Relaxed structures from a DFT study of interstitial Si at the C core of the basal 30° Shockley partial in SiC (P63mc)

They can include metastable forms and reference structures, such as a clean host or a free molecule. Learned potentials proposed many of the starting structures, and made any amorphous part.

The defect in the dipole's cell (C448Si449, charge +1, net moment 1 μB), relaxed in r2SCAN:
897
Lattice="19.1785 -20.1684 -0.681 18.2296 20.1684 0.7312 0 0 12.3107" pbc="T T T"
Si 20.822 -2.2 0.133
C 15.367 -0.337 0.08
C 17.267 -17.957 0.191
Si 20.832 -17.333 0.193
C 20.886 -15.443 0.248
C 20.899 -5.355 0.242
Si 19.111 -4.732 0.23
C 19.055 -2.837 0.16
C 24.433 -2.8 0.184
Si 15.505 -2.225 0.204
Si 26.209 -2.136 0.196
C 15.55 -15.435 0.285
Si 19.112 -14.811 0.259
C 19.141 -12.915 0.29
C 24.499 -12.925 0.314
Si 15.585 -12.29 0.323
Si 20.925 -12.291 0.291
C 15.592 -10.403 0.323
C 20.933 -10.399 0.302
Si 17.371 -9.776 0.302
Si 22.715 -9.763 0.323
C 17.363 -7.883 0.284
C 22.707 -7.862 0.317
Si 15.587 -7.269 0.301
Si 20.921 -7.246 0.284
C 15.565 -5.383 0.274
Si 13.791 -4.776 0.329
Si 24.475 -4.696 0.278
C 13.747 -2.885 0.3
C 13.805 -12.903 0.363
C 10.257 -10.387 0.425
C 26.287 -10.402 0.384
Si 12.036 -9.776 0.375
Si 28.07 -9.765 0.45
C 12.032 -7.886 0.357
Si 10.256 -7.278 0.412
Si 26.285 -7.21 0.391
C 10.255 -5.377 0.422
C 26.281 -5.298 0.358
C 10.277 -0.493 0.4
Si 11.905 0.408 0.373
C 28.066 -7.854 0.476
Si 8.465 -4.791 0.508
Si 29.894 -4.697 0.542
C 31.672 -5.349 0.595
C 8.464 -2.906 0.569
C 29.939 -2.8 0.603
Si 10.197 -2.348 0.591
Si 4.998 -2.219 0.649
C 3.222 -2.843 0.662
Si 31.751 -2.191 0.689
C 5.091 -0.326 0.736
Si 8.622 0.272 0.704
C 31.878 -0.296 0.836
Si 3.329 0.313 0.768
Si 35.417 0.321 0.836
Si 30.14 0.345 0.909
C 3.426 2.201 0.87
Si 7.034 2.801 0.94
C 8.828 2.131 0.996
C 30.2 2.243 1.024
Si 33.737 2.845 0.96
C 7.083 4.692 0.997
Si 5.297 5.343 0.965
Si 7.109 7.864 1.04
Si 28.478 2.971 1.141
Si 10.691 5.307 1.125
Si 32.016 5.373 1.069
C 10.688 7.217 1.124
C 28.489 4.828 1.162
Si 26.709 5.42 1.239
C 26.708 7.299 1.23
Si 12.472 7.859 1.205
Si 28.487 7.903 1.171
C 12.463 9.757 1.214
Si 24.924 10.398 1.226
C 24.928 12.283 1.222
Si 12.471 12.925 1.247
C 24.996 2.253 1.313
C 12.5 4.709 1.261
C 23.181 4.754 1.32
Si 16.078 5.351 1.324
Si 21.404 5.372 1.34
C 16.051 7.246 1.281
C 21.383 7.265 1.307
Si 17.827 7.877 1.302
Si 23.153 7.896 1.283
C 17.817 9.766 1.29
C 23.149 9.777 1.264
Si 14.248 10.393 1.26
Si 19.595 10.399 1.291
C 14.252 12.292 1.28
C 19.602 12.292 1.298
Si 17.825 12.916 1.307
Si 23.155 12.908 1.268
C 17.851 14.805 1.338
C 23.174 14.794 1.299
Si 16.078 15.439 1.337
Si 21.406 15.432 1.335
Si 25.073 0.353 1.435
C 14.341 2.193 1.421
C 19.703 2.215 1.423
Si 12.537 2.835 1.369
Si 17.916 2.837 1.421
Si 23.222 2.865 1.369
C 17.864 4.725 1.354
C 16.13 17.334 1.399
Si 17.918 17.964 1.415
C 23.343 -0.297 1.524
Si 19.807 0.319 1.529
C 17.999 19.859 1.494
C 18.054 -0.325 1.568
Si 14.516 0.3 1.641
C 19.929 -17.96 1.718
Si 18.163 -17.329 1.737
C 16.401 -2.854 1.737
C 21.733 -2.824 1.694
Si 18.159 -2.213 1.687
Si 23.504 -2.181 1.688
C 18.214 -15.44 1.792
Si 16.445 -14.807 1.823
Si 21.788 -14.813 1.797
C 21.817 -12.915 1.828
Si 18.252 -12.293 1.834
C 18.261 -10.404 1.839
Si 20.04 -9.77 1.838
C 14.701 -7.891 1.849
C 20.033 -7.874 1.824
Si 18.252 -7.259 1.817
C 18.23 -5.37 1.781
C 23.583 -5.335 1.819
Si 16.45 -4.748 1.796
Si 21.786 -4.719 1.775
C 27.206 -2.72 1.815
C 12.782 -0.373 1.8
C 16.47 -12.914 1.853
Si 12.923 -12.278 1.913
Si 23.604 -12.292 1.851
C 12.928 -10.398 1.905
C 23.61 -10.396 1.868
Si 14.706 -9.78 1.867
Si 25.393 -9.758 1.913
C 25.388 -7.847 1.919
Si 12.923 -7.287 1.89
Si 23.599 -7.23 1.86
C 12.91 -5.404 1.879
Si 27.191 -4.653 1.903
Si 12.87 -2.253 1.851
Si 9.364 -9.775 1.971
C 9.363 -7.891 1.956
Si 7.585 -7.282 2.023
Si 28.965 -7.221 2.033
C 7.593 -5.403 2.05
Si 11.139 -4.802 1.977
C 11.124 -2.91 2.033
C 28.975 -5.316 2.05
Si 5.828 -4.753 2.109
Si 29.051 -2.158 2.143
Si 32.579 -4.721 2.158
C 5.859 -2.86 2.172
C 32.63 -2.824 2.226
Si 2.344 -2.208 2.213
Si 7.625 -2.249 2.152
C 7.761 -0.359 2.241
Si 34.428 -2.2 2.265
C 2.421 -0.314 2.287
Si 0.664 0.319 2.312
Si 5.99 0.297 2.296
Si 27.635 0.551 2.346
C 34.517 -0.306 2.364
Si 32.759 0.33 2.401
C 6.112 2.182 2.446
Si 4.333 2.826 2.43
C 29.273 -0.292 2.454
C 32.843 2.22 2.495
C 4.389 4.716 2.487
Si 9.776 2.739 2.62
Si 31.09 2.861 2.565
C 9.789 4.652 2.628
C 31.123 4.75 2.613
Si 7.996 5.316 2.561
C 8.007 7.225 2.585
C 27.618 2.37 2.704
Si 29.369 5.417 2.693
C 29.376 7.296 2.702
Si 9.791 7.855 2.653
C 9.786 9.758 2.679
Si 11.568 10.397 2.744
Si 25.85 2.918 2.823
C 25.826 4.792 2.796
Si 13.401 5.346 2.802
Si 24.053 5.397 2.843
C 13.376 7.241 2.761
C 18.72 7.255 2.847
C 24.042 7.283 2.819
Si 15.156 7.872 2.809
Si 20.493 7.884 2.844
Si 25.817 7.902 2.776
C 15.144 9.762 2.805
C 20.485 9.77 2.828
C 25.815 9.78 2.757
Si 16.925 10.396 2.827
Si 22.26 10.401 2.808
C 11.568 12.303 2.771
C 16.931 12.292 2.841
C 22.266 12.291 2.809
Si 15.151 12.917 2.829
Si 20.492 12.914 2.837
C 11.605 2.132 2.879
C 22.355 2.23 2.927
Si 15.248 2.832 2.949
Si 20.577 2.847 2.948
C 15.193 4.719 2.866
C 20.526 4.736 2.89
Si 18.746 5.362 2.886
C 15.176 14.809 2.861
C 20.515 14.802 2.868
Si 18.745 15.436 2.886
C 18.793 17.33 2.943
C 26.053 -0.246 2.988
Si 22.448 0.335 3.043
C 17.042 2.206 2.972
C 20.701 -0.312 3.088
Si 17.178 0.311 3.099
C 19.057 -2.837 3.239
Si 20.821 -2.2 3.212
C 15.448 -0.341 3.154
C 17.267 -17.957 3.267
Si 20.828 -17.331 3.271
C 20.884 -15.441 3.326
Si 19.11 -14.81 3.337
C 20.9 -5.356 3.321
Si 19.112 -4.733 3.308
C 24.449 -2.787 3.261
Si 15.52 -2.229 3.272
Si 26.237 -2.117 3.28
Si 11.813 0.252 3.326
C 15.551 -15.434 3.361
C 13.806 -12.905 3.441
C 19.14 -12.915 3.368
C 24.498 -12.922 3.392
Si 15.586 -12.293 3.401
Si 20.924 -12.29 3.369
C 15.595 -10.409 3.4
C 20.932 -10.399 3.38
Si 17.373 -9.778 3.379
Si 22.714 -9.763 3.401
C 12.034 -7.903 3.436
C 17.368 -7.886 3.361
C 22.707 -7.863 3.395
Si 15.592 -7.274 3.378
Si 20.922 -7.247 3.362
C 15.577 -5.388 3.35
C 26.283 -5.298 3.434
Si 13.804 -4.778 3.396
Si 24.481 -4.689 3.355
C 13.776 -2.891 3.353
C 10.255 -10.391 3.503
C 26.287 -10.402 3.461
Si 12.037 -9.785 3.453
Si 28.07 -9.764 3.527
Si 10.251 -7.306 3.49
Si 26.285 -7.209 3.468
C 10.245 -5.438 3.5
C 28.067 -7.853 3.553
Si 8.475 -4.799 3.588
Si 29.893 -4.698 3.625
Si 10.235 -2.326 3.625
C 31.671 -5.349 3.674
C 8.477 -2.92 3.652
C 3.21 -2.846 3.739
C 29.935 -2.802 3.693
Si 4.981 -2.22 3.725
Si 31.746 -2.186 3.773
C 5.058 -0.326 3.8
Si 3.31 0.315 3.837
C 31.858 -0.293 3.932
Si 8.584 0.266 3.854
Si 35.418 0.322 3.913
C 3.419 2.203 3.948
Si 30.1 0.352 4.005
Si 7.027 2.807 4.022
Si 33.737 2.845 4.037
Si 5.295 5.346 4.043
C 8.809 2.14 4.083
C 30.203 2.241 4.108
C 7.079 4.697 4.075
Si 32.017 5.372 4.146
Si 7.109 7.864 4.118
C 10.221 -0.508 4.158
Si 28.473 2.927 4.228
C 28.484 4.803 4.243
Si 10.698 5.304 4.197
C 10.691 7.216 4.2
Si 28.485 7.903 4.249
C 12.504 4.693 4.324
Si 26.71 5.414 4.317
C 26.708 7.294 4.308
Si 12.472 7.862 4.282
C 12.464 9.759 4.292
C 23.148 9.776 4.341
Si 14.248 10.393 4.338
Si 24.924 10.396 4.304
C 24.926 12.28 4.299
Si 12.471 12.925 4.325
Si 23.154 12.905 4.345
C 24.996 2.262 4.388
Si 12.543 2.802 4.411
Si 23.223 2.866 4.444
C 17.866 4.726 4.434
C 23.18 4.754 4.397
Si 16.08 5.354 4.403
Si 21.403 5.372 4.417
C 16.052 7.248 4.36
C 21.382 7.265 4.385
Si 17.828 7.878 4.38
Si 23.152 7.895 4.36
C 17.817 9.766 4.368
Si 19.595 10.399 4.368
C 14.252 12.293 4.358
C 19.602 12.292 4.375
Si 17.825 12.915 4.384
C 17.85 14.805 4.415
C 23.169 14.789 4.374
Si 16.078 15.439 4.415
Si 21.402 15.43 4.412
Si 25.112 0.37 4.496
C 14.36 2.189 4.486
C 19.707 2.215 4.504
Si 17.922 2.838 4.501
C 16.129 17.334 4.475
Si 17.916 17.964 4.492
C 23.362 -0.288 4.586
Si 19.813 0.32 4.615
C 17.998 19.859 4.569
C 18.066 -0.323 4.658
Si 14.558 0.295 4.664
C 19.927 -17.959 4.796
Si 18.162 -17.329 4.816
C 16.407 -2.853 4.817
C 21.736 -2.82 4.771
Si 18.163 -2.211 4.768
Si 23.508 -2.173 4.761
C 12.869 -0.382 4.757
C 18.213 -15.44 4.871
Si 16.444 -14.807 4.901
Si 21.785 -14.81 4.875
C 16.47 -12.914 4.933
C 21.816 -12.913 4.906
Si 18.251 -12.293 4.912
Si 23.604 -12.292 4.929
C 18.261 -10.405 4.918
C 23.61 -10.396 4.947
Si 14.71 -9.786 4.945
Si 20.041 -9.771 4.916
C 14.71 -7.902 4.925
C 20.034 -7.875 4.903
Si 18.254 -7.259 4.895
Si 23.599 -7.23 4.937
C 12.934 -5.434 4.947
C 18.233 -5.37 4.86
C 23.584 -5.335 4.893
Si 16.454 -4.747 4.873
Si 21.788 -4.717 4.852
C 27.197 -2.73 4.896
Si 12.895 -2.275 4.886
Si 12.924 -12.28 4.991
C 12.93 -10.402 4.984
Si 25.393 -9.758 4.991
C 9.359 -7.905 5.039
C 25.389 -7.846 4.997
Si 12.935 -7.302 4.962
Si 11.162 -4.857 5.016
Si 27.188 -4.656 4.981
C 11.183 -3.025 5.019
Si 9.361 -9.783 5.052
Si 7.584 -7.286 5.1
Si 28.964 -7.223 5.111
C 7.587 -5.409 5.125
C 28.973 -5.32 5.129
Si 5.822 -4.759 5.183
Si 32.581 -4.722 5.235
C 5.837 -2.871 5.243
Si 7.594 -2.251 5.201
Si 29.022 -2.147 5.222
C 32.635 -2.827 5.302
Si 2.338 -2.208 5.291
Si 34.431 -2.2 5.342
C 7.606 -0.36 5.299
C 2.417 -0.313 5.366
C 34.526 -0.306 5.439
Si 0.66 0.319 5.391
Si 5.914 0.304 5.368
C 29.16 -0.261 5.515
Si 32.772 0.331 5.47
C 6.094 2.188 5.523
Si 4.324 2.834 5.508
C 32.847 2.221 5.572
Si 31.094 2.863 5.639
C 4.384 4.721 5.565
Si 7.999 5.315 5.635
Si 9.796 2.745 5.679
C 9.795 4.655 5.702
C 31.125 4.752 5.691
C 8.008 7.224 5.662
Si 9.791 7.855 5.729
C 27.589 2.374 5.777
Si 29.37 5.419 5.762
C 13.375 7.236 5.836
C 29.376 7.297 5.777
C 9.786 9.758 5.756
C 25.813 9.775 5.835
Si 11.568 10.397 5.822
C 11.568 12.303 5.849
C 10.246 -0.521 5.917
C 11.639 2.154 5.934
Si 25.836 2.928 5.898
C 15.191 4.716 5.943
C 25.82 4.798 5.876
Si 13.398 5.339 5.872
Si 24.049 5.399 5.921
C 18.72 7.255 5.926
C 24.039 7.283 5.897
Si 15.155 7.87 5.887
Si 20.493 7.884 5.922
Si 25.815 7.9 5.853
C 15.143 9.761 5.883
C 20.484 9.77 5.906
Si 16.925 10.395 5.905
Si 22.26 10.4 5.886
C 16.931 12.291 5.918
C 22.265 12.289 5.887
Si 15.151 12.916 5.907
Si 20.491 12.913 5.915
C 15.178 14.808 5.938
C 20.513 14.8 5.946
C 25.947 -0.284 6.045
C 22.359 2.23 6.006
Si 15.244 2.829 6.019
Si 20.579 2.847 6.028
C 20.527 4.736 5.969
Si 18.746 5.361 5.965
Si 18.744 15.436 5.964
C 18.789 17.33 6.022
Si 22.461 0.336 6.115
Si 27.589 0.555 6.14
C 17.039 2.206 6.051
C 15.43 -0.336 6.233
C 20.711 -0.311 6.17
Si 11.881 0.268 6.171
Si 17.169 0.312 6.181
C 17.266 -17.957 6.347
Si 20.826 -17.33 6.349
C 19.06 -2.836 6.32
C 24.432 -2.8 6.34
Si 15.519 -2.224 6.346
Si 20.825 -2.199 6.292
C 15.55 -15.435 6.441
C 20.883 -15.441 6.404
Si 19.11 -14.809 6.415
C 19.14 -12.914 6.447
Si 20.924 -12.29 6.447
C 17.368 -7.885 6.44
Si 20.922 -7.246 6.44
C 15.576 -5.385 6.427
C 20.901 -5.355 6.399
Si 19.113 -4.732 6.387
Si 24.475 -4.695 6.433
C 13.773 -2.881 6.425
Si 26.209 -2.136 6.352
C 13.805 -12.905 6.52
C 24.501 -12.926 6.469
Si 15.585 -12.293 6.48
C 15.594 -10.409 6.481
C 20.933 -10.399 6.458
C 26.287 -10.401 6.539
Si 12.037 -9.785 6.53
Si 17.373 -9.778 6.458
Si 22.715 -9.763 6.479
C 12.034 -7.903 6.512
C 22.708 -7.862 6.473
Si 15.592 -7.272 6.454
Si 26.285 -7.21 6.547
C 26.281 -5.298 6.513
Si 13.803 -4.774 6.461
Si 10.256 -2.333 6.462
C 10.255 -10.392 6.583
Si 28.07 -9.765 6.605
C 28.066 -7.854 6.631
Si 10.251 -7.307 6.566
C 10.246 -5.44 6.564
Si 8.477 -4.795 6.649
Si 29.894 -4.697 6.698
C 8.489 -2.91 6.692
C 31.672 -5.349 6.751
C 3.205 -2.847 6.817
C 29.939 -2.8 6.758
Si 4.973 -2.221 6.798
Si 31.752 -2.191 6.844
Si 8.648 0.244 6.752
C 5.038 -0.328 6.889
Si 3.3 0.316 6.924
C 31.879 -0.296 6.991
Si 35.416 0.321 6.993
C 3.416 2.204 7.027
Si 30.141 0.344 7.065
C 8.842 2.112 7.137
Si 7.04 2.789 7.088
Si 33.736 2.845 7.116
C 7.087 4.686 7.15
Si 5.299 5.34 7.118
C 30.2 2.243 7.18
Si 32.016 5.372 7.225
Si 7.109 7.864 7.195
Si 28.478 2.971 7.296
C 28.489 4.828 7.318
Si 10.696 5.307 7.272
C 10.689 7.217 7.278
Si 28.486 7.901 7.328
C 12.5 4.7 7.401
Si 26.708 5.419 7.395
C 16.05 7.246 7.438
C 26.707 7.297 7.386
Si 12.472 7.859 7.359
Si 23.152 7.895 7.438
C 12.464 9.757 7.37
C 17.816 9.765 7.446
C 23.147 9.775 7.42
Si 14.248 10.393 7.415
Si 19.595 10.398 7.446
Si 24.923 10.394 7.381
C 14.252 12.292 7.436
C 24.925 12.277 7.377
Si 12.471 12.925 7.402
Si 23.153 12.904 7.423
C 24.997 2.253 7.47
Si 12.536 2.817 7.468
Si 23.222 2.865 7.526
C 17.863 4.725 7.512
C 23.181 4.753 7.476
Si 16.076 5.35 7.481
Si 21.403 5.372 7.496
C 21.382 7.264 7.463
Si 17.827 7.877 7.458
C 19.601 12.292 7.454
Si 17.825 12.915 7.462
C 17.85 14.805 7.494
C 23.167 14.787 7.452
Si 16.078 15.439 7.493
Si 21.4 15.429 7.489
Si 25.074 0.353 7.592
C 14.344 2.193 7.561
C 19.702 2.215 7.582
Si 17.916 2.837 7.58
C 16.129 17.334 7.555
Si 17.916 17.964 7.572
C 18.053 -0.322 7.74
C 23.344 -0.297 7.682
Si 14.499 0.303 7.724
Si 19.807 0.32 7.695
C 17.997 19.859 7.651
Si 18.16 -2.21 7.846
Si 23.504 -2.181 7.845
C 12.749 -0.364 7.771
C 19.927 -17.959 7.875
Si 18.163 -17.329 7.894
C 18.213 -15.44 7.949
C 18.23 -5.368 7.938
Si 16.451 -4.744 7.949
Si 21.786 -4.718 7.932
C 16.402 -2.848 7.894
C 21.733 -2.823 7.853
Si 12.866 -2.249 7.93
Si 16.444 -14.807 7.98
Si 21.788 -14.813 7.952
C 16.47 -12.913 8.011
C 21.818 -12.915 7.984
Si 18.252 -12.292 7.991
Si 23.605 -12.293 8.006
C 18.261 -10.404 7.996
C 23.61 -10.397 8.024
Si 14.707 -9.78 8.022
Si 20.04 -9.77 7.994
C 14.702 -7.891 8.002
C 20.033 -7.874 7.981
Si 12.926 -7.289 8.035
Si 18.252 -7.257 7.973
Si 23.599 -7.23 8.016
C 12.916 -5.406 8.018
C 23.583 -5.335 7.975
C 11.132 -2.931 8.009
C 27.207 -2.72 7.971
Si 12.923 -12.278 8.07
C 12.928 -10.398 8.064
Si 9.364 -9.776 8.132
Si 25.393 -9.758 8.068
C 9.363 -7.893 8.121
C 25.388 -7.847 8.075
Si 11.144 -4.816 8.059
Si 27.191 -4.653 8.058
Si 7.584 -7.284 8.175
Si 28.965 -7.221 8.188
C 7.59 -5.407 8.194
C 28.975 -5.316 8.206
Si 7.608 -2.251 8.243
Si 5.824 -4.757 8.255
Si 32.579 -4.721 8.314
C 5.848 -2.865 8.309
Si 29.051 -2.158 8.299
C 7.72 -0.363 8.313
C 32.63 -2.824 8.382
Si 2.341 -2.208 8.371
Si 34.428 -2.2 8.421
Si 5.969 0.295 8.412
C 2.417 -0.314 8.451
C 34.518 -0.306 8.521
Si 0.661 0.319 8.473
Si 27.635 0.551 8.502
C 29.273 -0.292 8.609
Si 32.759 0.33 8.557
C 6.112 2.179 8.594
Si 4.333 2.827 8.582
C 4.39 4.716 8.641
C 32.843 2.22 8.651
Si 9.774 2.752 8.746
Si 31.09 2.861 8.721
Si 7.996 5.317 8.712
C 8.006 7.225 8.739
C 9.788 4.658 8.778
C 31.123 4.75 8.77
Si 29.369 5.417 8.849
Si 9.79 7.854 8.807
C 9.786 9.758 8.834
C 27.618 2.37 8.859
C 13.373 7.234 8.915
C 29.376 7.296 8.859
Si 25.816 7.902 8.931
C 25.815 9.779 8.914
Si 11.568 10.396 8.899
C 11.568 12.302 8.926
C 11.611 2.184 9
Si 25.851 2.918 8.979
C 15.185 4.711 9.023
C 20.525 4.736 9.047
C 25.826 4.792 8.952
Si 13.393 5.336 8.952
Si 18.745 5.361 9.043
Si 24.053 5.397 8.999
C 18.72 7.255 9.004
C 24.042 7.283 8.975
Si 15.153 7.869 8.965
Si 20.492 7.884 9
C 15.142 9.76 8.96
C 20.484 9.77 8.984
Si 16.924 10.395 8.983
Si 22.26 10.401 8.964
C 16.93 12.291 8.996
C 22.266 12.29 8.966
Si 15.151 12.917 8.985
Si 20.492 12.914 8.994
C 15.176 14.808 9.017
C 20.514 14.801 9.025
Si 18.745 15.436 9.042
C 26.055 -0.246 9.144
C 17.026 2.203 9.129
C 22.354 2.23 9.084
Si 15.231 2.823 9.098
Si 20.575 2.848 9.106
C 18.792 17.33 9.101
C 20.7 -0.312 9.249
Si 11.804 0.347 9.161
Si 22.447 0.335 9.201
C 15.366 -0.335 9.308
Si 17.138 0.311 9.257
C 17.267 -17.957 9.424
Si 20.832 -17.333 9.426
C 19.053 -2.836 9.399
C 24.45 -2.787 9.417
Si 15.508 -2.222 9.417
Si 20.819 -2.2 9.371
Si 26.237 -2.117 9.435
C 15.551 -15.434 9.518
C 20.886 -15.443 9.481
Si 19.112 -14.81 9.492
C 19.141 -12.915 9.524
C 24.5 -12.925 9.547
Si 20.925 -12.291 9.524
C 20.933 -10.399 9.536
Si 17.371 -9.776 9.535
C 17.363 -7.881 9.518
Si 15.586 -7.267 9.531
Si 20.921 -7.246 9.518
C 15.565 -5.379 9.504
C 20.898 -5.355 9.478
Si 13.791 -4.771 9.533
Si 19.11 -4.731 9.465
Si 24.481 -4.689 9.51
C 13.75 -2.871 9.48
Si 10.165 -2.4 9.453
C 10.215 -0.523 9.537
C 13.806 -12.903 9.598
Si 15.585 -12.29 9.558
C 15.592 -10.403 9.558
C 26.287 -10.401 9.616
Si 12.036 -9.776 9.608
Si 22.714 -9.764 9.556
C 12.032 -7.886 9.59
C 22.707 -7.863 9.55
Si 10.255 -7.281 9.644
Si 26.285 -7.21 9.623
C 10.252 -5.381 9.644
C 26.283 -5.299 9.589
C 10.256 -10.386 9.661
Si 28.07 -9.765 9.682
C 28.067 -7.854 9.708
Si 8.457 -4.801 9.727
C 31.671 -5.349 9.829
Si 29.893 -4.698 9.78
C 8.45 -2.923 9.766
C 29.935 -2.802 9.848
C 3.22 -2.844 9.894
Si 4.995 -2.22 9.875
Si 31.746 -2.186 9.929
Si 8.578 0.27 9.884
C 5.085 -0.327 9.953
Si 3.325 0.313 9.995
C 31.858 -0.293 10.088
Si 35.419 0.321 10.07
C 3.426 2.201 10.102
Si 30.1 0.353 10.16
C 8.831 2.125 10.217
Si 7.034 2.8 10.169
Si 33.737 2.845 10.193
C 7.084 4.691 10.228
Si 5.297 5.342 10.197
C 30.203 2.241 10.264
Si 32.017 5.373 10.302
Si 7.109 7.864 10.273
Si 28.473 2.928 10.383
C 28.485 4.804 10.399
Si 10.692 5.304 10.352
C 10.688 7.215 10.356
Si 12.471 7.858 10.437
Si 28.486 7.906 10.405
C 12.463 9.756 10.447
C 24.996 2.262 10.543
C 12.496 4.691 10.484
Si 26.711 5.415 10.473
C 16.05 7.245 10.515
C 21.383 7.265 10.541
C 26.709 7.297 10.464
Si 17.827 7.876 10.536
Si 23.153 7.896 10.515
C 17.816 9.765 10.524
C 23.149 9.777 10.497
Si 14.247 10.392 10.493
Si 19.594 10.398 10.524
Si 24.924 10.398 10.459
C 14.252 12.292 10.514
C 19.601 12.292 10.532
C 24.928 12.283 10.455
Si 12.471 12.925 10.48
Si 17.825 12.915 10.54
Si 23.154 12.907 10.501
C 23.173 14.792 10.53
C 14.324 2.18 10.645
Si 12.524 2.804 10.572
Si 23.223 2.866 10.6
C 17.861 4.724 10.589
C 23.181 4.755 10.553
Si 16.075 5.349 10.558
Si 21.404 5.373 10.573
C 17.851 14.805 10.572
Si 16.078 15.439 10.571
Si 21.405 15.431 10.567
C 16.13 17.334 10.632
Si 17.918 17.964 10.65
C 23.363 -0.289 10.741
Si 25.113 0.37 10.651
C 19.698 2.214 10.659
Si 17.911 2.835 10.657
C 18 19.859 10.73
C 18.038 -0.324 10.811
Si 14.475 0.299 10.834
Si 19.797 0.319 10.768
C 21.736 -2.821 10.926
Si 18.15 -2.212 10.923
Si 23.509 -2.174 10.917
C 19.931 -17.961 10.952
Si 18.164 -17.33 10.971
C 18.214 -15.441 11.026
Si 21.788 -14.813 11.03
C 18.224 -5.367 11.015
C 23.584 -5.335 11.049
Si 16.443 -4.744 11.029
Si 21.788 -4.717 11.007
C 16.383 -2.847 10.972
Si 12.959 -2.318 11.05
C 12.686 -0.377 10.952
Si 16.445 -14.807 11.057
C 16.47 -12.913 11.088
C 21.818 -12.916 11.062
Si 12.924 -12.276 11.146
Si 18.252 -12.292 11.068
Si 23.605 -12.293 11.084
C 12.927 -10.394 11.14
C 18.26 -10.403 11.073
C 23.61 -10.396 11.102
Si 14.704 -9.775 11.1
Si 20.04 -9.77 11.071
Si 25.394 -9.758 11.146
C 14.695 -7.881 11.08
C 20.031 -7.873 11.058
Si 12.918 -7.274 11.117
Si 18.249 -7.256 11.05
Si 23.599 -7.23 11.092
C 12.901 -5.372 11.103
Si 27.189 -4.657 11.136
C 27.198 -2.73 11.052
Si 10.909 -0.911 11.101
Si 9.366 -9.769 11.208
C 9.366 -7.88 11.195
C 25.389 -7.846 11.152
Si 11.127 -4.786 11.173
C 11.103 -2.824 11.157
Si 7.585 -7.28 11.256
Si 28.964 -7.223 11.266
C 7.593 -5.399 11.281
C 28.973 -5.32 11.284
Si 5.826 -4.753 11.338
Si 32.581 -4.722 11.391
C 5.864 -2.862 11.397
Si 2.349 -2.208 11.448
Si 7.626 -2.241 11.353
Si 29.022 -2.147 11.377
C 7.714 -0.353 11.44
C 32.635 -2.827 11.458
Si 34.431 -2.2 11.497
C 2.434 -0.314 11.525
Si 0.67 0.318 11.548
Si 5.972 0.297 11.512
C 34.525 -0.306 11.595
Si 32.771 0.331 11.625
C 29.16 -0.261 11.67
C 6.112 2.182 11.675
C 32.846 2.221 11.728
Si 4.334 2.828 11.662
C 4.389 4.717 11.72
Si 9.78 2.75 11.843
Si 31.094 2.863 11.795
C 31.125 4.752 11.846
Si 7.996 5.317 11.792
C 8.006 7.225 11.817
C 27.589 2.374 11.932
C 9.789 4.656 11.86
Si 29.37 5.42 11.918
C 29.377 7.298 11.932
Si 9.79 7.854 11.885
C 9.786 9.758 11.911
C 25.82 4.799 12.031
Si 13.393 5.337 12.031
C 13.373 7.234 11.992
Si 15.153 7.869 12.042
Si 25.817 7.904 12.008
C 15.142 9.76 12.038
C 25.817 9.783 11.99
Si 11.568 10.396 11.977
Si 22.26 10.402 12.041
C 11.568 12.302 12.004
C 22.267 12.292 12.043
C 11.626 2.185 12.123
Si 25.836 2.929 12.053
C 15.185 4.711 12.098
C 20.527 4.735 12.123
Si 18.746 5.361 12.119
Si 24.05 5.401 12.076
C 18.72 7.255 12.08
C 24.042 7.286 12.052
Si 20.493 7.884 12.077
C 20.485 9.771 12.061
Si 16.924 10.395 12.06
C 16.93 12.291 12.074
Si 15.151 12.916 12.062
Si 20.492 12.915 12.071
C 15.177 14.807 12.094
C 20.516 14.802 12.102
Si 18.746 15.437 12.12
C 25.947 -0.284 12.2
C 17.024 2.203 12.206
C 22.357 2.23 12.16
Si 15.229 2.824 12.183
Si 20.577 2.847 12.181
C 18.796 17.331 12.178
C 20.707 -0.313 12.318
Si 17.137 0.309 12.332
Si 22.458 0.335 12.267
Si 27.589 0.555 12.295
